Relaxed structures from a DFT study of N on O's site next to a vacancy of O in GeO2 (P42/mnm)

They can include metastable forms, forms that only their symmetry keeps from distorting, and reference structures, such as a clean host or a free molecule. Many lattices were held, and may come from another functional. Learned potentials proposed many of the starting structures, and made any amorphous part.

A supercell with the defect (48 Ge, 1 N and 94 O atoms, charge +2, net moment 1 μB), relaxed in HSE06:
143
Lattice="0 8.8233 8.6103 8.8233 0 -8.6103 0 8.8233 -8.6103" pbc="T T T"
O 7.481 7.527 -14.357
O 7.97 5.282 -12.912
Ge 6.61 6.619 -12.901
O 5.279 7.978 -12.922
O 7.99 9.657 -12.889
Ge 6.625 11.021 -12.918
Ge 8.822 4.412 -11.476
O 7.471 7.472 -11.464
Ge 4.412 8.825 -11.486
O 5.772 10.172 -11.488
O 7.475 11.874 -11.488
Ge 8.822 13.235 -11.486
Ge 8.821 8.826 -11.399
O 7.957 5.243 -10.03
Ge 6.612 6.616 -10.037
O 5.255 7.97 -10.044
O 3.542 9.676 -10.05
O 7.965 9.682 -10.015
Ge 6.614 11.032 -10.042
O 5.271 12.376 -10.04
O 7.97 14.105 -10.05
O 7.505 2.987 -8.561
O 5.745 5.765 -8.608
O 3.025 7.49 -8.616
O 7.465 7.465 -8.604
Ge 4.41 8.833 -8.614
O 5.756 10.18 -8.609
O 3.05 11.866 -8.615
O 7.466 11.891 -8.609
Ge 4.414 13.233 -8.607
Ge 8.813 13.236 -8.614
O 5.781 14.597 -8.615
Ge 6.436 2.387 -7.176
O 5.196 3.628 -7.176
O 7.954 5.241 -7.176
O 3.538 5.285 -7.176
Ge 2.229 6.594 -7.176
Ge 6.607 6.624 -7.176
O 5.244 7.97 -7.176
N 0.736 8.088 -7.175
O 3.529 9.67 -7.176
O 7.968 9.678 -7.176
Ge 2.212 11.035 -7.176
Ge 6.615 11.031 -7.176
O 5.263 12.384 -7.176
O 7.977 14.118 -7.176
Ge 6.612 15.435 -7.176
O 5.836 1.318 -5.791
O 7.505 2.987 -5.791
O 3.059 3.079 -5.743
Ge 4.373 4.45 -5.714
O 1.333 5.798 -5.735
O 5.745 5.765 -5.743
O 3.025 7.49 -5.735
O 7.465 7.465 -5.748
Ge 4.41 8.833 -5.737
O 1.297 10.166 -5.747
O 5.756 10.18 -5.743
O 3.05 11.866 -5.736
O 7.466 11.891 -5.743
Ge 4.414 13.233 -5.744
Ge 8.813 13.236 -5.737
O 5.781 14.596 -5.736
Ge 0.097 8.726 -5.549
O 3.58 0.866 -4.321
O 0.853 3.568 -4.307
O 5.272 3.551 -4.328
O 7.957 5.243 -4.321
O 3.557 5.266 -4.286
Ge 2.234 6.589 -4.278
Ge 6.612 6.615 -4.315
O 5.255 7.97 -4.307
O 3.542 9.676 -4.301
O 7.965 9.682 -4.336
Ge 2.205 11.037 -4.291
Ge 6.614 11.032 -4.309
O 0.845 12.367 -4.312
O 5.271 12.375 -4.311
O 3.568 14.078 -4.313
Ge 2.217 15.43 -4.316
O 0.892 7.932 -4.189
Ge 8.821 8.826 -2.952
O 3.065 3.062 -2.877
Ge 4.429 4.395 -2.857
O 1.363 5.747 -2.851
O 5.762 5.759 -2.877
O 3.076 7.46 -2.851
O 7.471 7.472 -2.887
Ge 4.412 8.825 -2.866
O 1.352 10.175 -2.853
O 5.772 10.172 -2.863
O 3.065 11.885 -2.863
O 7.475 11.874 -2.863
Ge 4.428 13.218 -2.883
O 1.363 14.57 -2.89
O 5.762 14.582 -2.863
O 3.076 16.284 -2.89
O 0.891 16.755 -1.552
O 7.99 9.657 -1.462
O 3.557 14.089 -1.455
Ge 2.234 15.413 -1.463
Ge 2.205 2.213 -1.45
O 0.845 3.544 -1.429
O 3.569 5.255 -1.428
Ge 2.217 6.606 -1.425
Ge 6.61 6.619 -1.45
O 0.858 7.965 -1.401
O 5.28 7.978 -1.429
O 3.581 9.689 -1.42
Ge 2.208 11.034 -1.426
Ge 6.625 11.022 -1.433
O 0.853 12.392 -1.434
O 5.272 12.375 -1.413
O 1.297 1.343 0.006
Ge 0.019 4.419 0.006
O 1.359 5.758 0.005
O 3.065 7.465 0.005
O 7.481 7.527 0.006
Ge 0.003 8.82 0.022
Ge 4.405 8.804 0.006
O 5.836 10.142 0.05
O 1.359 10.181 0.007
O 3.058 11.902 0.003
Ge 4.373 13.274 -0.027
O 1.333 14.622 -0.006
O 0.869 3.555 1.435
O 3.563 5.26 1.435
Ge 2.211 6.612 1.435
O 0.859 7.964 1.435
O 5.268 7.955 1.435
O 3.583 9.692 1.435
Ge 2.199 11.04 1.435
O 0.853 12.402 1.435
Ge 0.003 8.82 2.848
Ge 0.019 4.418 2.864
O 1.358 5.758 2.864
O 3.065 7.465 2.864
Ge 4.405 8.804 2.864
O 1.359 10.181 2.863
O 0.858 7.965 4.271
Ge 2.208 11.035 4.296
O 1.352 10.175 5.723
Ge 0.097 8.727 8.419
